Relaxed structures from a DFT study of interstitial C near the interface of SiO2 on 4H-SiC(11-20)

They can include metastable forms and reference structures, such as a clean host or a free molecule. Learned potentials proposed many of the starting structures, and made any amorphous part.

A periodic cell (C81H4O57Si106, charge -2), relaxed in r2SCAN:
248
Lattice="10.6618 0 0 0 10.0772 0 0.455 0.5969 26.1351" pbc="T T T"
C 2.789 2.11 0.531
C 8.071 2.136 0.496
Si 2.773 0.183 0.558
C 4.525 7.105 0.628
C 6.389 9.541 0.602
Si 8.084 0.232 0.699
Si 0.986 2.663 0.75
Si 4.542 5.218 0.695
C 10.019 7.247 0.725
Si 6.318 7.647 0.655
C 1.051 9.544 0.714
Si 6.298 2.748 0.757
C 0.904 4.558 0.756
C 6.309 4.621 0.797
Si 9.891 5.375 0.776
Si 1.147 7.698 0.87
Si 5.411 0.172 2.148
Si 3.665 2.699 2.138
Si 8.984 2.752 2.128
C 3.641 9.642 2.101
Si 0.086 0.197 2.192
C 0.081 2.081 2.228
C 5.426 2.062 2.233
C 3.659 4.584 2.204
C 7.24 7.13 2.207
Si 3.693 7.743 2.227
Si 9.014 7.795 2.229
C 8.974 9.683 2.205
C 8.997 4.644 2.252
Si 1.885 5.189 2.275
Si 7.219 5.247 2.304
C 1.954 7.061 2.346
Si 2.766 0.19 3.644
Si 8.071 0.216 3.747
C 2.763 2.087 3.654
C 8.088 2.11 3.695
C 4.588 7.131 3.743
C 0.982 9.638 3.712
C 6.308 9.645 3.713
Si 0.981 2.7 3.772
Si 6.309 2.699 3.783
C 0.99 4.585 3.797
C 6.321 4.592 3.797
Si 4.559 5.243 3.76
Si 9.882 5.234 3.803
C 9.886 7.137 3.769
Si 1.007 7.749 3.811
Si 6.347 7.764 3.765
C 3.634 9.616 5.133
Si 3.65 2.763 5.211
Si 5.395 0.192 5.32
Si 10.718 0.185 5.267
C 5.424 2.088 5.319
C 10.725 2.079 5.278
Si 8.974 2.711 5.279
C 3.678 4.634 5.273
C 8.989 4.602 5.321
Si 1.893 5.228 5.33
Si 7.21 5.224 5.339
C 1.895 7.119 5.322
C 7.221 7.117 5.3
Si 3.669 7.746 5.299
Si 8.988 7.752 5.316
C 8.953 9.639 5.269
Si 2.63 0.331 6.506
C 2.662 2.216 6.606
C 8.124 2.072 6.833
Si 0.958 2.755 6.808
C 4.56 7.112 6.839
C 9.892 7.129 6.845
C 0.948 9.621 6.769
C 6.333 9.609 6.839
Si 8.106 0.174 6.852
Si 6.336 2.689 6.892
C 0.983 4.623 6.857
C 6.343 4.584 6.87
Si 4.549 5.189 6.876
Si 9.886 5.24 6.863
Si 1.023 7.741 6.861
Si 6.333 7.738 6.86
C 3.603 0.39 7.897
Si 3.66 2.265 8.297
C 0.156 2.077 8.394
Si 9.03 2.683 8.394
C 3.688 4.509 8.388
C 9.024 4.577 8.398
Si 1.945 5.175 8.399
Si 7.242 5.205 8.412
C 1.917 7.089 8.391
C 7.249 7.103 8.391
Si 9.024 7.741 8.397
C 9.041 9.628 8.388
Si 5.478 10.241 8.424
Si 0.175 10.26 8.376
C 5.565 2.07 8.456
Si 3.73 7.642 8.463
C 3.901 9.385 8.849
Si 4.593 5.123 9.926
Si 9.94 5.196 9.928
C 9.939 7.093 9.93
Si 1.058 7.717 9.931
Si 6.384 7.723 9.946
C 1.044 9.604 9.941
C 2.805 2.001 10.001
C 8.177 2.054 9.957
Si 1.065 2.665 9.962
Si 6.395 2.681 9.97
C 1.051 4.557 9.954
C 6.394 4.559 9.967
C 4.634 7.003 9.974
C 6.449 9.607 9.993
Si 8.183 10.236 9.96
Si 2.843 10.179 10.083
C 5.483 2.046 11.524
C 10.815 2.063 11.543
Si 3.698 2.648 11.476
Si 9.05 2.674 11.482
C 3.723 4.524 11.499
C 9.068 4.564 11.478
Si 1.963 5.184 11.484
Si 7.286 5.195 11.484
C 1.958 7.083 11.479
C 7.318 7.088 11.478
Si 3.745 7.682 11.473
Si 9.085 7.722 11.477
C 9.073 9.606 11.499
Si 5.492 10.225 11.503
Si 10.835 10.241 11.496
C 3.726 9.565 11.638
C 2.776 2.006 12.99
C 8.123 2.025 13.022
Si 4.633 5.132 13.023
Si 9.988 5.212 12.984
C 4.689 7.006 12.955
C 9.993 7.092 13.029
Si 1.112 7.725 13.028
Si 6.422 7.72 12.982
Si 8.133 10.203 13.019
Si 1.063 2.701 13.087
Si 6.366 2.661 13.068
C 6.415 4.545 13.052
C 1.117 4.601 13.074
C 1.043 9.599 13.051
C 6.357 9.608 13.053
Si 2.811 10.206 13.11
Si 3.899 7.656 14.444
Si 3.608 2.57 14.494
Si 9.009 2.71 14.457
C 9.076 4.589 14.504
Si 7.324 5.277 14.517
C 7.307 7.135 14.533
Si 9.063 7.68 14.547
C 9.034 9.534 14.511
Si 10.739 10.195 14.536
C 5.4 2.017 14.617
C 10.749 2.014 14.614
C 3.762 4.476 14.621
Si 2.028 5.301 14.616
C 2.111 7.184 14.567
C 3.757 9.498 14.602
Si 5.497 10.195 14.638
H 8.537 9.906 15.413
H 2.933 2.078 15.713
O 4.805 7.217 15.782
O 5.512 2.686 15.934
O 1 5.027 15.855
O 6.48 4.989 15.895
Si 10.055 5.291 15.931
O 9.743 6.902 15.884
O 6.249 9.431 15.901
O 0.631 9.468 15.896
O 8.471 2.327 15.985
O 0.365 2.401 16.034
Si 5.025 4.279 16.003
Si 6.338 7.781 15.993
Si 1.819 8.372 15.997
O 3.14 9.391 15.957
Si 9.704 2.788 16.956
O 9.638 4.406 17.249
O 4.377 4.629 17.438
O 1.622 7.558 17.379
O 6.976 7.433 17.46
O 9.67 2.039 18.36
Si 7.173 8.099 18.924
Si 4.559 4.291 18.988
Si 1.71 7.779 18.962
O 8.601 8.881 18.991
O 5.857 9.023 19.143
O 3.284 8.044 19.229
O 3.971 2.838 19.3
O 6.126 4.31 19.365
O 0.623 8.914 19.379
O 3.75 10.442 19.605
Si 4.407 9.014 19.846
Si 9.312 2.104 19.924
O 3.767 5.348 19.898
O 1.389 6.463 19.863
Si 9.826 9.208 20.019
Si 3.296 1.739 20.236
O 1.698 1.953 20.242
O 7.762 2.438 20.18
O 7.211 7.071 20.166
O 9.687 0.658 20.499
O 10.173 3.209 20.724
Si 6.87 3.686 20.659
Si 2.474 5.694 20.796
Si 0.994 2.958 21.298
O 7.736 4.85 21.349
O 1.779 4.366 21.375
O 9.705 8.385 21.394
O 4.591 8.637 21.407
Si 7.17 6.336 21.604
O 5.779 3.244 21.738
O 3.697 1.773 21.797
O 3.01 6.601 22.031
O 5.645 6.343 22.159
Si 4.403 7.361 22.385
Si 4.976 2.211 22.665
O 0.997 2.296 22.781
O 8.092 6.997 22.751
Si 8.962 8.355 22.824
O 5.882 0.93 22.972
O 7.964 9.588 23.107
Si 7.174 0.673 23.917
O 8.048 2.045 23.903
O 4.402 7.893 23.898
O 4.502 2.929 24.011
O 10.008 3.784 24.008
O 10.107 8.289 23.962
Si 0.829 3.155 24.145
O 2.192 4.052 24.297
O 7.57 4.584 24.416
Si 8.616 3.321 24.736
Si 3.603 3.7 25.098
Si 3.936 8.373 25.362
Si 10.267 8.998 25.402
O 3.823 10.013 25.401
O 6.443 10.482 25.361
O 4.294 5.126 25.493
Si 7.745 5.813 25.499
O 7.431 7.439 25.451
O 0.928 9.977 25.487
O 9.109 10.135 25.498
O 0.727 2.48 25.61
H 5.987 2.914 25.72
O 9.357 5.665 25.662
O 2.445 7.767 25.677
H 1.885 5.557 26.024

A periodic cell (C81H4O57Si106, charge -1, net moment 1 μB), relaxed in r2SCAN:
248
Lattice="10.6618 0 0 0 10.0772 0 0.455 0.5969 26.1351" pbc="T T T"
C 2.792 2.113 0.532
C 8.073 2.141 0.496
Si 2.775 0.188 0.556
C 4.528 7.11 0.63
C 6.394 9.544 0.601
Si 8.088 0.238 0.695
Si 0.989 2.667 0.743
Si 6.301 2.753 0.75
Si 4.545 5.222 0.69
C 10.022 7.251 0.726
Si 6.321 7.651 0.651
C 1.055 9.547 0.715
C 0.906 4.563 0.755
C 6.311 4.625 0.794
Si 9.894 5.381 0.771
Si 1.149 7.702 0.867
Si 5.415 0.178 2.142
Si 3.667 2.704 2.131
Si 8.987 2.758 2.12
C 3.645 9.645 2.108
Si 0.089 0.203 2.188
C 0.084 2.086 2.227
C 5.429 2.067 2.232
C 3.661 4.589 2.204
C 7.243 7.135 2.208
Si 3.695 7.746 2.223
Si 9.018 7.8 2.225
C 8.978 9.687 2.207
C 9 4.649 2.25
Si 1.887 5.194 2.27
Si 7.222 5.251 2.297
C 1.957 7.066 2.348
Si 2.771 0.198 3.642
Si 8.076 0.222 3.74
C 2.765 2.094 3.655
C 8.089 2.115 3.694
C 4.589 7.138 3.746
C 0.988 9.643 3.717
C 6.314 9.647 3.713
Si 0.98 2.707 3.765
Si 6.311 2.707 3.773
C 0.992 4.59 3.797
C 6.322 4.598 3.796
Si 4.56 5.248 3.754
Si 9.883 5.239 3.798
C 9.888 7.142 3.77
Si 1.009 7.752 3.806
Si 6.351 7.764 3.76
C 3.649 9.628 5.149
Si 3.65 2.771 5.202
Si 5.415 0.198 5.296
Si 10.711 0.192 5.259
C 5.426 2.091 5.313
C 10.723 2.085 5.276
Si 8.972 2.717 5.272
C 3.679 4.64 5.273
C 8.989 4.606 5.32
Si 1.893 5.234 5.325
Si 7.211 5.226 5.334
C 1.898 7.126 5.324
C 7.222 7.121 5.303
Si 3.673 7.747 5.297
Si 8.991 7.754 5.312
C 8.95 9.641 5.271
Si 2.597 0.343 6.466
C 2.657 2.225 6.602
Si 8.111 0.181 6.849
C 8.122 2.076 6.831
Si 0.95 2.764 6.802
C 4.564 7.114 6.843
C 9.894 7.131 6.847
C 0.938 9.625 6.769
Si 6.336 2.689 6.877
C 0.983 4.631 6.857
C 6.342 4.582 6.87
Si 4.551 5.188 6.87
Si 9.884 5.242 6.86
Si 1.023 7.742 6.858
Si 6.338 7.734 6.857
C 6.324 9.618 6.853
C 3.494 0.393 7.936
Si 3.648 2.321 8.297
C 5.544 2.046 8.44
C 0.153 2.079 8.392
Si 9.026 2.686 8.392
C 3.688 4.496 8.384
C 9.024 4.578 8.397
Si 1.941 5.176 8.398
Si 7.244 5.2 8.408
C 1.924 7.099 8.395
C 7.252 7.101 8.392
Si 9.028 7.737 8.398
C 9.038 9.626 8.39
Si 0.169 10.263 8.377
Si 3.73 7.642 8.452
Si 5.566 10.232 8.488
C 3.907 9.432 8.806
Si 4.591 5.122 9.926
Si 9.937 5.194 9.93
C 9.94 7.093 9.93
Si 1.057 7.714 9.939
C 1.055 9.604 9.943
C 2.801 2.014 9.994
C 8.167 2.05 9.953
Si 1.053 2.67 9.963
Si 6.385 2.674 9.968
C 1.05 4.56 9.953
C 6.389 4.552 9.96
C 4.631 7.011 9.964
Si 6.394 7.697 9.955
C 6.457 9.585 10.014
Si 8.194 10.233 9.966
Si 2.842 10.203 10.109
C 5.48 2.04 11.521
C 10.811 2.061 11.539
Si 3.697 2.653 11.479
Si 9.045 2.671 11.485
C 3.722 4.526 11.497
C 9.066 4.56 11.476
Si 1.96 5.182 11.489
Si 7.285 5.183 11.487
C 1.957 7.08 11.48
C 7.318 7.077 11.481
Si 3.744 7.671 11.48
Si 9.087 7.714 11.483
C 9.072 9.6 11.5
Si 5.491 10.222 11.521
Si 10.835 10.239 11.503
C 3.726 9.557 11.629
C 2.774 2.003 12.982
C 8.121 2.022 13.021
Si 4.632 5.128 13.029
Si 9.986 5.207 12.988
C 4.688 7.001 12.955
C 9.992 7.088 13.03
Si 1.111 7.72 13.036
Si 6.422 7.712 12.99
Si 8.133 10.201 13.026
Si 1.059 2.699 13.09
Si 6.366 2.658 13.072
C 6.414 4.54 13.05
C 1.116 4.597 13.073
C 1.041 9.595 13.052
C 6.356 9.603 13.056
Si 2.807 10.203 13.111
Si 3.897 7.651 14.449
Si 3.606 2.567 14.493
Si 9.008 2.707 14.46
C 9.075 4.585 14.503
Si 7.324 5.271 14.521
C 7.305 7.129 14.535
C 9.033 9.529 14.512
Si 10.736 10.193 14.542
C 5.398 2.012 14.617
C 10.749 2.011 14.614
C 3.76 4.471 14.621
Si 2.027 5.297 14.621
C 2.11 7.18 14.568
Si 9.062 7.675 14.554
C 3.758 9.493 14.597
Si 5.495 10.191 14.646
H 8.536 9.901 15.415
H 2.922 2.064 15.702
O 4.804 7.212 15.78
O 5.504 2.679 15.932
O 0.998 5.02 15.854
O 6.478 4.98 15.893
Si 10.053 5.285 15.937
O 9.743 6.896 15.883
O 3.136 9.391 15.945
O 6.249 9.425 15.9
O 0.628 9.462 15.896
O 8.47 2.32 15.983
O 0.363 2.4 16.03
Si 5.022 4.273 16.011
Si 6.338 7.774 16.003
Si 1.817 8.367 16.005
Si 9.702 2.779 16.961
O 9.633 4.399 17.248
O 4.373 4.625 17.44
O 1.625 7.552 17.381
O 6.978 7.425 17.462
O 9.673 2.029 18.36
Si 7.174 8.095 18.93
Si 4.557 4.288 18.995
Si 1.71 7.776 18.969
O 8.602 8.876 18.988
O 5.855 9.018 19.136
O 3.285 8.042 19.228
O 3.973 2.834 19.298
O 6.125 4.314 19.364
O 0.621 8.912 19.375
O 3.751 10.44 19.608
Si 4.408 9.012 19.847
Si 9.311 2.098 19.926
O 3.762 5.345 19.901
O 1.387 6.461 19.867
Si 9.825 9.203 20.019
Si 3.296 1.736 20.237
O 1.698 1.953 20.24
O 7.761 2.437 20.172
O 7.21 7.071 20.173
O 9.683 0.653 20.501
O 10.171 3.205 20.724
Si 6.872 3.685 20.656
Si 2.471 5.692 20.802
Si 0.993 2.956 21.296
O 1.775 4.365 21.382
O 7.739 4.847 21.35
O 9.703 8.379 21.393
O 4.596 8.632 21.406
Si 7.171 6.332 21.609
O 5.782 3.241 21.737
O 3.695 1.774 21.799
O 3.011 6.599 22.036
O 5.647 6.337 22.167
Si 4.406 7.357 22.384
Si 4.976 2.21 22.662
O 0.996 2.293 22.781
O 8.093 6.992 22.759
Si 8.963 8.351 22.823
O 5.879 0.927 22.975
O 7.966 9.583 23.114
Si 7.173 0.672 23.913
O 8.049 2.043 23.905
O 4.407 7.894 23.899
O 4.508 2.929 24.013
O 10.01 3.787 24.01
O 10.11 8.288 23.963
Si 0.83 3.154 24.141
O 2.192 4.052 24.301
O 7.57 4.584 24.417
Si 8.617 3.322 24.728
Si 3.606 3.702 25.091
Si 3.94 8.376 25.357
Si 10.271 9.001 25.397
O 3.829 10.016 25.409
O 6.446 10.486 25.365
O 4.294 5.129 25.495
Si 7.748 5.818 25.491
O 7.434 7.444 25.453
O 0.935 9.979 25.49
O 9.117 10.138 25.502
O 0.728 2.481 25.611
H 5.987 2.914 25.718
O 9.359 5.671 25.66
O 2.45 7.769 25.68
H 1.887 5.561 26.021

A periodic cell (C81H4O57Si106, charge +2), relaxed in r2SCAN:
248
Lattice="10.6618 0 0 0 10.0772 0 0.455 0.5969 26.1351" pbc="T T T"
C 8.096 2.115 0.503
Si 2.793 0.162 0.567
C 2.816 2.08 0.561
C 4.545 7.079 0.633
Si 6.336 7.626 0.633
C 6.412 9.52 0.591
Si 8.11 0.216 0.683
Si 1.013 2.637 0.736
Si 6.326 2.727 0.737
Si 4.566 5.191 0.682
C 10.042 7.223 0.723
C 1.077 9.516 0.725
C 0.925 4.533 0.756
C 6.331 4.599 0.789
Si 9.914 5.356 0.753
Si 1.166 7.671 0.856
Si 5.441 0.154 2.126
Si 3.693 2.672 2.144
Si 9.013 2.733 2.103
C 3.669 9.614 2.143
Si 0.11 0.176 2.182
C 5.455 2.041 2.239
C 0.112 2.059 2.24
C 3.678 4.553 2.213
C 9.02 4.623 2.247
C 7.262 7.111 2.205
Si 3.711 7.709 2.207
Si 9.037 7.773 2.204
C 9.001 9.66 2.21
Si 1.905 5.165 2.255
Si 7.243 5.227 2.275
C 1.975 7.035 2.35
Si 2.786 0.171 3.654
Si 8.111 0.2 3.725
C 2.788 2.058 3.715
C 8.128 2.091 3.706
Si 4.574 5.194 3.741
C 4.605 7.093 3.743
Si 6.371 7.733 3.736
C 1.014 9.61 3.735
C 6.343 9.618 3.712
Si 1.003 2.684 3.761
Si 6.349 2.687 3.751
C 1.011 4.563 3.798
C 6.345 4.575 3.795
Si 9.902 5.214 3.778
C 9.905 7.116 3.768
Si 1.024 7.717 3.789
Si 10.745 0.174 5.249
C 3.691 9.6 5.197
Si 5.465 0.182 5.259
C 0.122 2.059 5.309
C 5.464 2.067 5.308
Si 3.686 2.682 5.253
Si 9.011 2.7 5.266
C 3.679 4.562 5.293
C 9.013 4.584 5.317
Si 1.903 5.195 5.312
Si 7.24 5.214 5.307
C 1.914 7.096 5.332
C 7.241 7.112 5.299
Si 3.691 7.699 5.252
Si 9.012 7.73 5.292
C 8.986 9.622 5.279
Si 2.651 0.2 6.554
Si 8.15 0.179 6.829
C 2.792 2.041 6.821
C 8.136 2.07 6.835
Si 0.998 2.687 6.848
Si 6.372 2.707 6.826
Si 4.591 5.153 6.813
Si 9.895 5.207 6.848
C 4.603 7.048 6.786
C 9.895 7.104 6.845
Si 0.999 7.707 6.838
Si 6.37 7.719 6.84
C 0.954 9.607 6.813
C 6.34 9.623 6.848
C 1.014 4.566 6.857
C 6.367 4.579 6.857
C 3.436 9.255 7.92
Si 3.667 7.411 8.32
Si 10.8 0.193 8.396
Si 5.728 0.289 8.443
C 5.497 2.122 8.405
C 10.797 2.078 8.414
Si 3.682 2.678 8.382
Si 9.015 2.701 8.391
C 3.687 4.573 8.387
C 9.022 4.587 8.398
Si 1.879 5.16 8.404
Si 7.25 5.215 8.398
C 1.865 7.061 8.396
C 7.25 7.112 8.384
Si 9.031 7.735 8.392
C 9.027 9.628 8.393
C 3.932 9.947 8.855
C 8.137 2.079 9.945
Si 9.907 5.224 9.94
C 4.582 7.112 9.899
C 9.922 7.122 9.934
Si 6.383 7.728 9.927
C 2.781 2.123 9.955
Si 0.987 2.718 9.979
Si 6.37 2.723 9.983
C 1.021 4.589 9.964
C 6.37 4.599 9.951
Si 4.592 5.192 9.954
Si 1.034 7.729 9.961
C 1.034 9.636 9.953
C 6.407 9.625 9.985
Si 8.185 10.262 9.965
Si 2.713 0.295 10.219
C 5.456 2.088 11.509
C 10.781 2.093 11.542
Si 3.687 2.721 11.5
Si 9.011 2.711 11.498
C 3.703 4.589 11.49
C 9.04 4.597 11.477
Si 1.929 5.222 11.508
Si 7.264 5.226 11.498
C 1.93 7.117 11.482
C 7.279 7.121 11.461
Si 3.7 7.717 11.467
Si 9.058 7.743 11.491
C 9.028 9.63 11.498
Si 5.472 10.278 11.527
Si 10.784 10.273 11.532
C 3.699 9.614 11.575
C 4.656 7.056 12.924
C 2.748 2.052 12.959
C 8.096 2.063 13.022
C 6.387 4.588 13.044
Si 4.609 5.179 13.049
Si 9.957 5.246 13.005
C 9.959 7.128 13.028
Si 6.394 7.754 12.992
C 6.321 9.646 13.04
Si 8.099 10.245 13.041
Si 1.026 2.744 13.108
Si 6.346 2.708 13.086
C 1.089 4.637 13.074
Si 1.077 7.755 13.054
C 1.009 9.635 13.052
Si 2.769 10.253 13.112
Si 3.865 7.691 14.443
Si 3.583 2.615 14.495
Si 8.984 2.748 14.48
C 9.047 4.625 14.505
Si 7.3 5.313 14.532
C 7.272 7.17 14.525
C 9 9.569 14.514
C 5.371 2.053 14.61
C 10.729 2.051 14.624
C 3.735 4.516 14.621
Si 2.002 5.34 14.639
C 2.082 7.219 14.562
Si 9.029 7.712 14.568
C 3.731 9.533 14.573
Si 10.704 10.233 14.567
Si 5.465 10.235 14.651
H 8.505 9.941 15.42
H 2.87 2.088 15.674
O 4.776 7.251 15.754
O 5.459 2.708 15.921
O 6.448 5.008 15.885
O 0.967 5.055 15.852
O 9.716 6.932 15.878
O 3.094 9.448 15.899
O 0.592 9.482 15.9
O 6.22 9.462 15.883
O 8.447 2.349 15.986
O 0.335 2.442 16.027
Si 4.994 4.308 16.04
Si 10.023 5.32 15.959
Si 6.309 7.811 16.017
Si 1.791 8.398 16.023
Si 9.675 2.805 16.987
O 9.597 4.428 17.25
O 6.962 7.451 17.449
O 1.633 7.564 17.375
O 4.346 4.647 17.457
O 9.666 2.044 18.367
Si 7.171 8.104 18.941
Si 4.543 4.269 19.016
Si 1.723 7.764 18.983
O 8.61 8.861 18.973
O 5.853 9.028 19.133
O 3.304 8.009 19.213
O 3.978 2.798 19.264
O 6.115 4.296 19.359
O 0.631 8.901 19.366
O 3.71 10.411 19.605
Si 4.404 9.001 19.848
Si 9.302 2.084 19.944
O 3.746 5.302 19.936
O 1.39 6.445 19.864
Si 9.832 9.186 20.012
Si 3.286 1.723 20.225
O 1.694 1.97 20.232
O 7.748 2.415 20.169
O 7.204 7.067 20.169
O 9.685 0.634 20.492
Si 6.869 3.671 20.652
O 10.155 3.185 20.752
Si 2.455 5.677 20.827
Si 0.985 2.948 21.306
O 7.743 4.835 21.334
O 1.743 4.367 21.425
O 9.708 8.356 21.383
O 4.599 8.62 21.405
Si 7.174 6.316 21.601
O 3.699 1.769 21.785
O 5.791 3.234 21.751
O 3.007 6.594 22.048
O 5.652 6.32 22.165
Si 4.412 7.34 22.374
Si 4.983 2.186 22.648
O 1.008 2.259 22.786
O 8.1 6.964 22.761
Si 8.976 8.319 22.811
O 5.883 0.899 22.967
O 7.983 9.551 23.129
Si 7.177 0.642 23.893
O 8.064 2.007 23.913
O 4.431 7.874 23.899
O 4.525 2.874 24.029
O 10.035 3.762 24.03
O 10.128 8.254 23.957
Si 0.848 3.111 24.142
O 2.207 4.011 24.332
O 7.579 4.549 24.417
Si 8.634 3.292 24.708
Si 3.63 3.663 25.089
Si 3.959 8.347 25.346
Si 10.297 8.972 25.378
O 3.861 9.986 25.442
O 6.464 10.464 25.365
O 4.309 5.09 25.508
Si 7.764 5.793 25.468
O 7.449 7.418 25.451
O 0.969 9.942 25.502
O 9.152 10.112 25.513
O 0.746 2.44 25.624
H 6.003 2.87 25.721
O 9.372 5.648 25.658
O 2.473 7.734 25.688
H 1.904 5.526 26.018

A periodic cell (C81H4O57Si106, net moment 2 μB), relaxed in r2SCAN:
248
Lattice="10.6618 0 0 0 10.0772 0 0.455 0.5969 26.1351" pbc="T T T"
C 8.101 2.119 0.509
Si 2.801 0.161 0.61
C 2.822 2.083 0.578
Si 6.339 7.628 0.646
C 6.415 9.524 0.599
Si 8.115 0.217 0.697
Si 4.57 5.192 0.71
C 4.548 7.081 0.65
C 10.046 7.228 0.722
C 1.081 9.521 0.739
Si 1.019 2.643 0.759
Si 6.328 2.728 0.757
C 0.933 4.539 0.769
C 6.335 4.599 0.802
Si 9.919 5.358 0.77
Si 1.169 7.676 0.875
Si 5.443 0.154 2.147
Si 9.019 2.736 2.124
Si 0.123 0.181 2.205
C 5.46 2.041 2.247
Si 3.696 2.672 2.178
C 3.684 4.556 2.231
C 7.264 7.111 2.203
Si 3.713 7.717 2.239
Si 9.042 7.777 2.212
C 3.67 9.621 2.184
C 9.01 9.665 2.212
C 0.119 2.066 2.251
C 9.028 4.627 2.256
Si 1.913 5.171 2.28
Si 7.247 5.227 2.295
C 1.979 7.041 2.359
Si 2.8 0.169 3.739
Si 8.117 0.203 3.74
C 2.796 2.062 3.735
C 8.131 2.094 3.707
Si 6.361 7.731 3.741
C 1.024 9.619 3.745
C 6.349 9.616 3.709
Si 1.017 2.698 3.78
Si 6.349 2.683 3.773
C 1.026 4.578 3.815
C 6.349 4.572 3.802
Si 4.576 5.199 3.776
Si 9.916 5.219 3.794
C 4.594 7.098 3.765
C 9.917 7.122 3.758
Si 1.035 7.728 3.807
Si 0.113 0.214 5.263
Si 5.467 0.16 5.279
C 0.124 2.084 5.298
C 5.47 2.055 5.312
Si 3.688 2.676 5.294
Si 9.018 2.705 5.278
C 3.692 4.573 5.318
C 9.031 4.584 5.321
Si 7.255 5.203 5.321
C 7.249 7.097 5.26
Si 3.703 7.717 5.317
Si 8.985 7.739 5.261
C 3.691 9.603 5.286
C 9.004 9.634 5.275
Si 1.916 5.212 5.355
C 1.902 7.117 5.369
Si 0.848 7.847 6.743
Si 8.138 0.173 6.833
C 2.807 2.034 6.835
C 8.147 2.065 6.832
C 4.681 7.073 6.794
C 9.812 7.11 6.796
Si 6.414 7.716 6.809
C 6.368 9.6 6.82
C 0.98 9.699 6.8
Si 2.793 10.218 6.826
Si 1.02 2.665 6.852
Si 6.37 2.668 6.853
C 1.034 4.549 6.874
C 6.387 4.557 6.86
Si 4.615 5.169 6.852
Si 9.92 5.214 6.86
Si 10.779 0.192 8.396
C 5.507 2.004 8.396
C 10.791 2.073 8.409
Si 3.739 2.596 8.379
Si 9.023 2.697 8.389
C 3.808 4.431 8.394
C 9.037 4.587 8.396
Si 2.035 4.977 8.408
Si 7.261 5.2 8.4
C 2.457 6.7 8.393
C 7.25 7.096 8.384
C 1.331 7.467 8.409
Si 3.94 7.686 8.376
Si 9.006 7.725 8.393
C 3.685 9.562 8.38
C 9.015 9.615 8.385
Si 5.487 10.209 8.381
C 2.798 2.029 9.909
C 8.14 2.063 9.937
Si 6.364 2.668 9.947
C 1.04 4.552 9.949
C 6.392 4.556 9.948
Si 4.619 5.167 9.935
Si 9.925 5.214 9.934
C 6.36 9.601 9.937
Si 2.784 10.214 9.935
Si 8.132 10.247 9.935
Si 1.014 2.667 9.97
C 4.684 7.071 9.954
C 9.816 7.107 9.99
Si 6.417 7.715 9.955
C 0.969 9.706 9.994
Si 0.848 7.85 10.074
Si 3.67 2.671 11.441
Si 3.703 7.704 11.428
C 5.45 2.06 11.492
Si 9.002 2.703 11.485
C 3.698 4.56 11.468
C 9.044 4.583 11.474
Si 1.93 5.217 11.471
Si 7.266 5.201 11.487
C 1.905 7.121 11.451
C 7.269 7.096 11.5
Si 9.005 7.74 11.527
C 3.677 9.591 11.469
C 8.994 9.631 11.491
Si 5.443 10.243 11.47
Si 10.759 10.304 11.532
C 10.767 2.105 11.55
C 2.735 2.036 12.926
C 4.625 7.033 12.922
C 8.08 2.053 13.017
C 6.375 4.569 13.038
Si 4.591 5.157 13.02
Si 9.952 5.237 12.992
C 9.949 7.121 13.041
Si 6.359 7.737 12.986
Si 1.067 7.751 13.04
C 0.991 9.629 13.043
C 6.293 9.629 13.013
Si 2.761 10.232 13.007
Si 8.07 10.234 13.018
Si 1.021 2.741 13.088
Si 6.326 2.688 13.057
C 1.087 4.637 13.062
Si 3.844 7.681 14.421
Si 3.562 2.594 14.455
Si 8.97 2.738 14.464
C 9.033 4.617 14.5
Si 7.28 5.302 14.519
C 7.25 7.163 14.529
C 3.712 9.523 14.502
C 8.978 9.566 14.5
Si 10.691 10.225 14.547
C 5.349 2.039 14.585
C 10.719 2.046 14.613
C 3.718 4.498 14.606
Si 1.987 5.331 14.617
C 2.064 7.212 14.556
Si 9.011 7.708 14.565
Si 5.438 10.222 14.605
H 8.487 9.944 15.405
H 2.859 2.079 15.645
O 0.953 5.057 15.843
O 4.744 7.261 15.758
O 3.045 9.485 15.826
O 5.461 2.693 15.9
O 6.428 5.005 15.882
Si 10.008 5.317 15.941
O 9.688 6.927 15.89
O 0.547 9.47 15.901
O 6.187 9.465 15.862
O 8.441 2.345 15.984
O 0.33 2.434 16.024
Si 4.979 4.285 16.009
Si 6.281 7.817 15.998
Si 1.772 8.411 15.984
Si 9.672 2.807 16.968
O 9.594 4.427 17.245
O 4.341 4.618 17.443
O 1.653 7.596 17.363
O 6.926 7.478 17.451
O 9.662 2.058 18.363
Si 7.158 8.125 18.932
Si 4.546 4.266 18.998
Si 1.729 7.782 18.963
O 8.605 8.872 18.976
O 3.313 8.01 19.226
O 5.853 9.066 19.156
O 4.016 2.785 19.279
O 6.115 4.319 19.363
O 0.633 8.915 19.363
O 3.675 10.41 19.627
O 1.391 6.464 19.849
Si 9.301 2.101 19.934
O 3.731 5.288 19.92
Si 4.4 9.014 19.861
Si 9.833 9.2 20.006
Si 3.292 1.736 20.241
O 1.705 2.01 20.24
O 7.748 2.436 20.173
O 7.189 7.087 20.163
O 9.684 0.65 20.484
Si 6.867 3.691 20.654
O 10.153 3.198 20.753
Si 2.453 5.695 20.813
Si 0.981 2.975 21.316
O 7.74 4.858 21.331
O 1.724 4.402 21.43
O 9.719 8.377 21.382
O 4.598 8.64 21.419
Si 7.172 6.34 21.598
O 3.71 1.777 21.799
O 5.79 3.254 21.754
O 3.013 6.61 22.032
O 5.652 6.341 22.169
Si 4.41 7.359 22.388
Si 4.993 2.204 22.664
O 8.105 6.99 22.747
O 1.013 2.282 22.791
Si 8.985 8.342 22.814
O 5.901 0.921 22.969
O 7.991 9.574 23.118
Si 7.192 0.66 23.907
O 8.077 2.025 23.914
O 4.418 7.888 23.91
O 4.531 2.889 24.039
O 10.042 3.771 24.038
O 10.135 8.276 23.956
Si 0.858 3.127 24.16
O 2.223 4.017 24.336
O 7.59 4.56 24.423
Si 8.643 3.302 24.733
Si 3.637 3.665 25.118
Si 3.962 8.352 25.375
Si 10.303 8.982 25.391
O 6.473 10.471 25.365
O 4.317 5.095 25.524
Si 7.766 5.795 25.491
O 7.444 7.419 25.451
O 0.97 9.957 25.51
O 3.872 9.992 25.473
O 9.149 10.117 25.511
O 0.756 2.452 25.633
H 6.012 2.882 25.73
O 9.376 5.652 25.669
O 2.472 7.745 25.695
H 1.917 5.533 26.035
